Relaxed structures: Fm-3m CaO(100) on P63/mmc LiNbO2(0001)

6 cells of CaO(100) on 10 of LiNbO2(0001), with [03-1] along [4-510]; the film is strained by +4.7% and +0.7% in the plane and −1.0% along its normal. The learned potential PET-MAD placed the film on the substrate, for up to three pairs of terminations. DFT then relaxed up to 6 Å on each side of the interface, with the rest of the substrate held and the rest of the film rigid, and the same atoms of each slab alone.

The interface (48 Ca, 40 Li, 40 Nb and 128 O atoms), relaxed in r2SCAN+rVV10:
256
Lattice="-1.4481 -7.5244 0 8.6884 -5.0163 0 0 0 51.84" pbc="T T F"
Li 5.837 -10.01 6.78
Li -1.404 -7.502 6.78
Li 4.388 -7.502 6.78
Li 2.94 -4.994 6.78
Li 1.492 -2.486 6.78
O 5.822 -11.689 7.614
O 4.374 -9.181 7.614
O 2.926 -6.673 7.614
O 1.478 -4.165 7.614
O 0.03 -1.656 7.614
O 7.221 -9.209 7.688
O -0.019 -6.701 7.688
O 5.773 -6.701 7.688
O 4.325 -4.193 7.688
O 2.877 -1.685 7.688
Nb 2.886 -8.367 8.938
Nb 1.438 -5.859 8.938
Nb 7.23 -5.859 8.938
Nb -0.01 -3.351 8.938
Nb 5.782 -3.351 8.938
Nb 7.253 -10.864 9.001
Nb 0.013 -8.356 9.001
Nb 5.805 -8.356 9.001
Nb 4.357 -5.847 9.001
Nb 2.909 -3.339 9.001
O 1.465 -9.188 10.312
O 4.333 -9.203 10.277
O 7.257 -9.188 10.312
O 0.017 -6.68 10.312
O 2.885 -6.695 10.277
O 5.809 -6.68 10.312
O 1.437 -4.187 10.277
O 4.361 -4.172 10.312
O 7.229 -4.187 10.277
O -0.012 -1.679 10.277
Li 2.909 -10.027 11.545
Li 1.461 -7.519 11.545
Li 7.253 -7.519 11.545
Li 0.013 -5.011 11.545
Li 5.805 -5.011 11.545
Li 5.793 -10.038 11.551
Li 4.345 -7.53 11.551
Li 2.896 -5.022 11.551
Li 1.448 -2.514 11.551
Li 0 -0.006 11.551
O 7.24 -10.869 12.815
O 2.896 -8.361 12.815
O 5.792 -8.36 12.815
O 1.448 -5.852 12.815
O 4.344 -5.852 12.815
O 7.24 -5.852 12.815
O 0 -3.344 12.815
O 2.896 -3.344 12.815
O 5.792 -3.344 12.815
O 1.448 -0.836 12.815
Nb 4.344 -9.197 14.139
Nb 7.24 -9.196 14.139
Nb 0 -6.688 14.139
Nb 2.896 -6.688 14.139
Nb 5.792 -6.688 14.139
Nb 1.448 -4.18 14.139
Nb 4.344 -4.18 14.139
Nb 7.24 -4.18 14.139
Nb 0 -1.672 14.139
Nb 2.896 -1.672 14.139
O 7.24 -10.869 15.463
O 2.896 -8.361 15.463
O 5.792 -8.36 15.463
O 1.448 -5.852 15.463
O 4.344 -5.852 15.463
O 7.24 -5.852 15.463
O 0 -3.344 15.463
O 2.896 -3.344 15.463
O 5.792 -3.344 15.463
O 1.448 -0.836 15.463
Li 5.792 -10.033 16.731
Li 1.448 -7.524 16.731
Li 4.344 -7.524 16.731
Li 7.24 -7.524 16.731
Li 0 -5.016 16.731
Li 2.896 -5.016 16.731
Li 5.792 -5.016 16.731
Li 1.448 -2.508 16.731
Li 4.344 -2.508 16.731
Li 0 0 16.731
O 4.344 -9.197 17.998
O 7.24 -9.196 17.998
O 0 -6.688 17.998
O 2.896 -6.688 17.998
O 5.792 -6.688 17.998
O 1.448 -4.18 17.998
O 4.344 -4.18 17.998
O 7.24 -4.18 17.998
O 0 -1.672 17.998
O 2.896 -1.672 17.998
Nb 7.24 -10.869 19.322
Nb 2.896 -8.361 19.322
Nb 5.792 -8.36 19.322
Nb 1.448 -5.852 19.322
Nb 4.344 -5.852 19.322
Nb 7.24 -5.852 19.322
Nb 0 -3.344 19.322
Nb 2.896 -3.344 19.322
Nb 5.792 -3.344 19.322
Nb 1.448 -0.836 19.322
O 4.344 -9.197 20.646
O 7.24 -9.196 20.646
O 0 -6.688 20.646
O 2.896 -6.688 20.646
O 5.792 -6.688 20.646
O 1.448 -4.18 20.646
O 4.344 -4.18 20.646
O 7.24 -4.18 20.646
O 0 -1.672 20.646
O 2.896 -1.672 20.646
Li 2.902 -10.03 21.918
Li 5.799 -10.036 21.929
Li 1.437 -7.529 21.894
Li 4.357 -7.53 21.903
Li 7.244 -7.531 21.928
Li -0.011 -5.012 21.921
Li 2.898 -5.001 21.895
Li 5.797 -5.018 21.925
Li 8.681 -5.019 21.924
Li 1.443 -2.504 21.917
O 1.433 -5.843 23.145
O 4.349 -10.87 23.209
O 7.231 -10.861 23.208
O 2.903 -8.379 23.16
O 5.805 -8.367 23.198
O 4.366 -5.844 23.165
O 7.242 -5.849 23.213
O -0.013 -3.344 23.204
O 2.898 -3.336 23.184
O 1.435 -0.842 23.187
Nb 2.894 -6.686 24.427
Nb 5.795 -11.697 24.537
Nb 1.45 -9.185 24.503
Nb 4.359 -9.187 24.521
Nb 0.005 -6.686 24.5
Nb 5.79 -6.705 24.523
Nb 1.449 -4.185 24.498
Nb 4.337 -4.184 24.513
Nb -0.007 -1.682 24.528
Nb 7.233 -9.193 24.56
O 7.264 -10.865 25.839
O 2.884 -8.292 25.816
O 5.755 -8.34 25.792
O 4.275 -5.878 25.819
O 1.444 -5.848 25.753
O 0.013 -3.364 25.836
O 7.272 -5.842 25.894
O 5.786 -3.382 25.889
O 2.933 -3.329 25.865
O 1.467 -0.869 25.869
Li 3.04 -9.872 26.789
Li -1.297 -7.411 26.779
Li 5.721 -5.229 26.789
Li 1.431 -2.684 26.778
Li 2.66 -6.553 26.87
Ca -0.014 -5.003 28.196
Ca 5.454 -10.855 28.501
Ca 4.591 -7.669 28.487
Ca 7.768 -6.816 28.505
O 3.243 -9.708 28.577
Ca 1.068 -8.358 28.59
O -1.102 -7.184 28.555
O 2.382 -6.388 28.601
O 5.682 -5.488 28.573
Ca 3.448 -4.271 28.586
O 1.332 -2.961 28.559
O 6.658 -8.861 28.657
O 4.485 -7.605 30.85
O 5.42 -10.934 30.855
Ca 3.265 -9.674 30.885
Ca 6.665 -8.864 30.907
O 1.075 -8.418 30.863
Ca -1.095 -7.145 30.861
O 7.837 -6.749 30.852
Ca 2.272 -6.324 30.881
Ca 5.678 -5.506 30.876
O 0.125 -5.085 30.857
O 3.486 -4.242 30.864
Ca 1.288 -3.007 30.869
Ca 5.427 -10.934 33.234
O 3.255 -9.68 33.234
O 6.634 -8.844 33.234
Ca 1.083 -8.426 33.234
Ca 4.462 -7.59 33.234
O -1.089 -7.172 33.234
Ca 7.84 -6.754 33.234
O 2.289 -6.336 33.234
O 5.668 -5.5 33.234
Ca 0.117 -5.082 33.234
Ca 3.496 -4.246 33.234
O 1.324 -2.992 33.234
O 5.427 -10.934 35.607
Ca 3.255 -9.68 35.607
Ca 6.634 -8.844 35.607
O 1.083 -8.426 35.607
O 4.462 -7.59 35.607
Ca -1.089 -7.172 35.607
O 7.84 -6.754 35.607
Ca 2.289 -6.336 35.607
Ca 5.668 -5.5 35.607
O 0.117 -5.082 35.607
O 3.496 -4.246 35.607
Ca 1.324 -2.992 35.607
Ca 5.427 -10.934 37.979
O 3.255 -9.68 37.979
O 6.634 -8.844 37.979
Ca 1.083 -8.426 37.979
Ca 4.462 -7.59 37.979
O -1.089 -7.172 37.979
Ca 7.84 -6.754 37.979
O 2.289 -6.336 37.979
O 5.668 -5.5 37.979
Ca 0.117 -5.082 37.979
Ca 3.496 -4.246 37.979
O 1.324 -2.992 37.979
O 5.427 -10.934 40.352
Ca 3.255 -9.68 40.352
Ca 6.634 -8.844 40.352
O 1.083 -8.426 40.352
O 4.462 -7.59 40.352
Ca -1.089 -7.172 40.352
O 7.84 -6.754 40.352
Ca 2.289 -6.336 40.352
Ca 5.668 -5.5 40.352
O 0.117 -5.082 40.352
O 3.496 -4.246 40.352
Ca 1.324 -2.992 40.352
Ca 5.43 -10.936 42.718
O 3.252 -9.679 42.712
O 6.63 -8.843 42.712
Ca 1.086 -8.427 42.718
Ca 4.465 -7.591 42.718
O -1.092 -7.171 42.712
Ca 7.843 -6.755 42.718
O 2.286 -6.335 42.712
O 5.665 -5.499 42.712
Ca 0.12 -5.083 42.718
Ca 3.499 -4.247 42.718
O 1.321 -2.991 42.712
O 5.426 -10.936 45.024
Ca 3.256 -9.682 45.047
Ca 6.635 -8.846 45.047
O 1.082 -8.428 45.024
O 4.461 -7.592 45.024
Ca -1.088 -7.174 45.047
O 7.84 -6.756 45.024
Ca 2.291 -6.338 45.047
Ca 5.67 -5.502 45.047
O 0.117 -5.084 45.024
O 3.496 -4.248 45.024
Ca 1.325 -2.994 45.047

The strained slab of Fm-3m CaO(100) alone (48 Ca and 48 O atoms), relaxed in r2SCAN+rVV10:
96
Lattice="-1.4481 -7.5244 0 8.6884 -5.0163 0 0 0 30.24" pbc="T T F"
Ca 5.431 -10.934 6.875
O 3.257 -9.679 6.892
O 6.636 -8.843 6.892
Ca 1.087 -8.425 6.875
Ca 4.466 -7.589 6.875
O -1.087 -7.171 6.892
Ca 7.845 -6.753 6.875
O 2.292 -6.335 6.892
O 5.671 -5.499 6.892
Ca 0.122 -5.081 6.875
Ca 3.5 -4.245 6.875
O 1.327 -2.991 6.892
O 5.43 -10.933 9.191
Ca 3.259 -9.679 9.201
Ca 6.638 -8.843 9.201
O 1.086 -8.425 9.191
O 4.465 -7.589 9.191
Ca -1.085 -7.171 9.201
O 7.843 -6.753 9.191
Ca 2.293 -6.335 9.201
Ca 5.672 -5.499 9.201
O 0.12 -5.08 9.191
O 3.499 -4.244 9.191
Ca 1.328 -2.991 9.201
Ca 5.43 -10.933 11.562
O 3.258 -9.678 11.562
O 6.637 -8.842 11.562
Ca 1.086 -8.425 11.562
Ca 4.465 -7.588 11.562
O -1.086 -7.17 11.562
Ca 7.844 -6.752 11.562
O 2.293 -6.334 11.562
O 5.672 -5.498 11.562
Ca 0.121 -5.08 11.562
Ca 3.5 -4.244 11.562
O 1.327 -2.99 11.562
O 5.43 -10.933 13.934
Ca 3.258 -9.678 13.934
Ca 6.637 -8.842 13.934
O 1.086 -8.425 13.934
O 4.465 -7.588 13.934
Ca -1.086 -7.17 13.934
O 7.844 -6.752 13.934
Ca 2.293 -6.334 13.934
Ca 5.672 -5.498 13.934
O 0.121 -5.08 13.934
O 3.5 -4.244 13.934
Ca 1.327 -2.99 13.934
Ca 5.43 -10.933 16.307
O 3.258 -9.678 16.307
O 6.637 -8.842 16.307
Ca 1.086 -8.425 16.307
Ca 4.465 -7.588 16.307
O -1.086 -7.17 16.307
Ca 7.844 -6.752 16.307
O 2.293 -6.334 16.307
O 5.672 -5.498 16.307
Ca 0.121 -5.08 16.307
Ca 3.5 -4.244 16.307
O 1.327 -2.99 16.307
O 5.43 -10.933 18.679
Ca 3.258 -9.678 18.679
Ca 6.637 -8.842 18.679
O 1.086 -8.425 18.679
O 4.465 -7.588 18.679
Ca -1.086 -7.17 18.679
O 7.844 -6.752 18.679
Ca 2.293 -6.334 18.679
Ca 5.672 -5.498 18.679
O 0.121 -5.08 18.679
O 3.5 -4.244 18.679
Ca 1.327 -2.99 18.679
Ca 5.433 -10.934 21.046
O 3.255 -9.678 21.04
O 6.634 -8.841 21.04
Ca 1.089 -8.426 21.046
Ca 4.468 -7.59 21.046
O -1.089 -7.169 21.04
Ca 7.847 -6.754 21.046
O 2.29 -6.333 21.04
O 5.669 -5.497 21.04
Ca 0.124 -5.082 21.046
Ca 3.503 -4.246 21.046
O 1.324 -2.989 21.04
O 5.43 -10.935 23.352
Ca 3.26 -9.681 23.375
Ca 6.638 -8.845 23.375
O 1.086 -8.427 23.352
O 4.465 -7.591 23.352
Ca -1.085 -7.173 23.375
O 7.843 -6.755 23.352
Ca 2.294 -6.337 23.375
Ca 5.673 -5.501 23.375
O 0.12 -5.083 23.352
O 3.499 -4.247 23.352
Ca 1.329 -2.993 23.375
